Relaxed structures: Ni3Sn4 with Pt on 1 of 9 Ni sites and In on 5 of 12 Sn sites

The cell and atoms relaxed within their starting symmetry. The learned potential PET-MAD chose the sites of any additives.

The crystal (In5Ni8PtSn7), relaxed in r2SCAN:
21
Lattice="6.6645 -0.0958 -0.0358 1.536 6.9382 -0.0172 2.4418 1.7305 8.1717" pbc="T T T"
In 5.293 3.882 0.688
Ni 0.816 2.399 0.814
Sn 2.37 0.343 1.043
Sn 1.618 4.874 1.568
In 5.396 1.088 1.899
Ni 3.179 2.744 1.92
Pt 4.062 5.164 2.704
Sn 7.808 2.187 3.464
Ni 4.88 7.631 3.507
Sn 6.499 5.513 3.819
Sn 4.226 3.053 4.38
Ni 5.771 1.004 4.634
In 2.826 6.436 4.719
Ni 6.637 3.403 5.389
Ni 7.427 5.79 6.207
In 5.257 7.454 6.247
Sn 8.974 3.704 6.524
Sn 8.274 8.277 7.021
In 5.316 4.597 7.323
Ni 9.807 6.177 7.33
Ni 9.093 1.642 8.122
